Relaxed structures: P21 Te2O5(001) on P63mc GaN(10-10)

2 cells of Te2O5(001) on 3 of GaN(10-10), with [100] along [0001]; the film is strained by +2.0% and −3.5% in the plane and −0.8% along its normal. The learned potential PET-MAD placed the film on the substrate, for up to three pairs of terminations. DFT then relaxed up to 6 Å on each side of the interface, with the rest of the substrate held and the rest of the film rigid, and the same atoms of each slab alone.

The interface (42 Ga, 42 N, 60 O and 24 Te atoms), relaxed in r2SCAN+rVV10:
168
Lattice="0 5.1828 0 -9.5471 0 0 0 0 56" pbc="T T F"
N -6.364 3.224 6.996
N -3.182 3.224 6.996
N 0.001 3.224 6.996
Ga -6.366 5.015 7.26
Ga -3.183 5.015 7.26
Ga -0.001 5.015 7.26
Ga -7.954 2.605 7.801
Ga -4.772 2.605 7.801
Ga -1.59 2.605 7.801
N -7.957 0.658 7.875
N -4.774 0.658 7.875
N -1.592 0.658 7.875
N -7.955 3.223 9.721
N -4.773 3.223 9.721
N -1.59 3.223 9.721
Ga -7.957 5.163 9.775
Ga -4.774 5.163 9.775
Ga -1.592 5.163 9.775
N -6.367 0.646 10.639
N -3.184 0.646 10.639
N -0.002 0.646 10.639
Ga -9.546 2.606 10.629
Ga -6.364 2.606 10.629
Ga -3.181 2.606 10.629
Ga -6.365 0 12.478
Ga -3.182 0 12.478
Ga 0 0 12.478
N -6.365 3.23 12.478
N -3.182 3.23 12.478
N 0 3.23 12.478
N -7.956 0.639 13.396
N -4.774 0.639 13.396
N -1.591 0.639 13.396
Ga -7.956 2.591 13.396
Ga -4.774 2.591 13.396
Ga -1.591 2.591 13.396
Ga -7.956 0 15.234
Ga -4.774 0 15.234
Ga -1.591 0 15.234
N -7.956 3.23 15.234
N -4.774 3.23 15.234
N -1.591 3.23 15.234
N -6.365 0.639 16.152
N -3.182 0.639 16.152
N 0 0.639 16.152
Ga -6.365 2.591 16.152
Ga -3.182 2.591 16.152
Ga 0 2.591 16.152
Ga -6.365 0 17.99
Ga -3.182 0 17.99
Ga 0 0 17.99
N -6.365 3.23 17.99
N -3.182 3.23 17.99
N 0 3.23 17.99
N -7.956 0.639 18.908
N -4.774 0.639 18.908
N -1.591 0.639 18.908
Ga -7.956 2.591 18.908
Ga -4.774 2.591 18.908
Ga -1.591 2.591 18.908
N -4.791 3.232 20.732
N -1.572 3.23 20.73
Ga -7.971 0.005 20.75
Ga -4.752 0.003 20.753
Ga -1.575 0 20.763
N -7.974 3.234 20.751
N -6.37 0.645 21.626
Ga -6.387 2.591 21.631
Ga -3.174 2.566 21.575
N -9.538 0.63 21.727
N -3.155 0.625 21.674
Ga -0.008 2.584 21.679
N -3.196 3.232 23.372
Ga -6.338 0.032 23.471
N -6.392 3.248 23.521
N -0.022 3.223 23.524
Ga -9.498 5.182 23.612
Ga -3.159 5.168 23.595
Ga -4.754 2.451 24.086
N -4.766 0.648 24.343
Ga -1.655 2.558 24.334
Ga -7.993 2.513 24.407
N -7.872 0.614 24.51
N -1.563 0.659 24.544
O -2.29 3.559 25.777
O -8.195 3.39 26.083
Te -6.792 4.579 26.456
Te -1.27 4.84 26.652
O -7.423 0.706 27.696
O -2.571 0.697 27.656
O -6.362 3.274 27.883
O -1.558 3.342 27.996
O -4.722 1.56 28.907
O -4.117 4.168 28.855
O -9.518 1.549 28.975
O -8.874 4.155 28.953
Te -3.214 0.54 29.487
Te -8 0.554 29.535
Te -5.567 3.147 29.599
Te -0.815 3.138 29.679
O -7.097 2.098 30.178
O -2.341 2.076 30.211
O -6.549 4.702 30.238
O -1.802 4.694 30.31
O -8.855 0.394 31.235
O -4.088 0.374 31.201
O -4.85 3.002 31.331
O -0.082 2.985 31.394
Te -8.556 4.289 32.589
Te -3.782 4.289 32.589
O -5.504 4.559 33.383
O -0.73 4.559 33.383
O -7.89 0.822 33.523
O -3.117 0.822 33.523
Te -6.165 1.092 34.312
Te -1.392 1.092 34.312
O -7.127 2.468 35.522
O -2.353 2.468 35.522
O -6.686 5.069 35.704
O -1.913 5.069 35.704
O -9.262 1.045 36.432
O -4.488 1.045 36.432
O -9.366 3.631 36.48
O -4.592 3.631 36.48
Te -8.056 2.409 37.13
Te -3.282 2.409 37.13
Te -5.666 4.968 37.337
Te -0.893 4.968 37.337
O -6.872 1.151 38.036
O -2.098 1.151 38.036
O -6.978 3.745 37.984
O -2.205 3.745 37.984
O -9.076 2.307 38.762
O -4.303 2.307 38.762
O -9.513 4.905 38.948
O -4.739 4.905 38.948
Te -8.556 1.102 40.154
Te -3.782 1.102 40.154
O -5.504 1.372 40.949
O -0.73 1.372 40.949
O -7.89 2.818 41.089
O -3.117 2.818 41.089
Te -6.165 3.088 41.878
Te -1.392 3.088 41.878
O -7.127 4.464 43.088
O -2.353 4.464 43.088
O -6.466 1.843 43.282
O -1.693 1.843 43.282
O -9.415 0.181 44.22
O -4.642 0.181 44.22
O -8.906 2.785 44.167
O -4.133 2.785 44.167
Te -7.897 4.318 44.813
Te -3.123 4.318 44.813
Te -5.532 1.714 44.962
Te -0.758 1.714 44.962
O -7.038 0.694 45.566
O -2.265 0.694 45.566
O -6.474 3.262 45.612
O -1.701 3.262 45.612
O -8.719 4.192 46.557
O -3.945 4.192 46.557
O -4.812 1.532 46.712
O -0.038 1.532 46.712
Te -8.576 2.763 47.871
Te -3.802 2.763 47.871
O -5.136 3.346 48.912
O -0.363 3.346 48.912

The strained slab of P21 Te2O5(001) alone (60 O and 24 Te atoms), relaxed in r2SCAN+rVV10:
84
Lattice="0 5.1828 0 -9.5471 0 0 0 0 38.4" pbc="T T F"
O -2.587 4.135 7.528
O -7.961 3.975 7.814
Te -6.475 4.538 8.622
Te -1.355 4.707 8.669
O -2.485 0.664 9.822
O -7.206 0.659 9.864
O -1.571 3.225 9.928
O -6.422 3.165 9.971
O -4.18 4.148 10.899
O -8.919 4.153 10.93
O -9.454 1.531 10.972
O -4.7 1.53 10.977
Te -3.208 0.493 11.55
Te -7.977 0.5 11.589
Te -5.57 3.076 11.692
Te -0.801 3.078 11.675
O -7.063 2.013 12.305
O -2.299 2.02 12.267
O -1.814 4.597 12.326
O -6.589 4.589 12.354
O -8.873 0.347 13.271
O -4.085 0.333 13.252
O -4.806 2.937 13.398
O -0.04 2.946 13.386
Te -8.55 4.236 14.627
Te -3.776 4.236 14.627
O -5.498 4.506 15.422
O -0.724 4.506 15.422
O -7.884 0.769 15.562
O -3.111 0.769 15.562
Te -6.159 1.039 16.351
Te -1.386 1.039 16.351
O -7.121 2.416 17.561
O -2.347 2.416 17.561
O -6.68 5.017 17.742
O -1.907 5.017 17.742
O -9.256 0.992 18.471
O -4.482 0.992 18.471
O -9.36 3.578 18.518
O -4.586 3.578 18.518
Te -8.049 2.356 19.169
Te -3.276 2.356 19.169
Te -5.66 4.915 19.375
Te -0.886 4.915 19.375
O -6.972 3.692 20.023
O -2.199 3.692 20.023
O -6.866 1.099 20.075
O -2.092 1.099 20.075
O -9.07 2.254 20.801
O -4.296 2.254 20.801
O -9.507 4.853 20.987
O -4.733 4.853 20.987
Te -8.55 1.05 22.193
Te -3.776 1.05 22.193
O -5.498 1.32 22.988
O -0.724 1.32 22.988
O -7.884 2.765 23.128
O -3.111 2.765 23.128
Te -6.159 3.035 23.917
Te -1.386 3.035 23.917
O -7.121 4.412 25.127
O -2.347 4.412 25.127
O -6.46 1.79 25.32
O -1.687 1.79 25.32
O -8.9 2.732 26.206
O -4.127 2.732 26.206
O -9.409 0.129 26.259
O -4.636 0.129 26.259
Te -7.891 4.265 26.852
Te -3.117 4.265 26.852
Te -5.526 1.661 27
Te -0.752 1.661 27
O -7.032 0.641 27.604
O -2.259 0.641 27.604
O -6.468 3.209 27.651
O -1.695 3.209 27.651
O -8.713 4.14 28.595
O -3.939 4.14 28.595
O -4.806 1.479 28.75
O -0.032 1.479 28.75
Te -8.57 2.71 29.91
Te -3.796 2.71 29.91
O -5.13 3.293 30.951
O -0.357 3.293 30.951
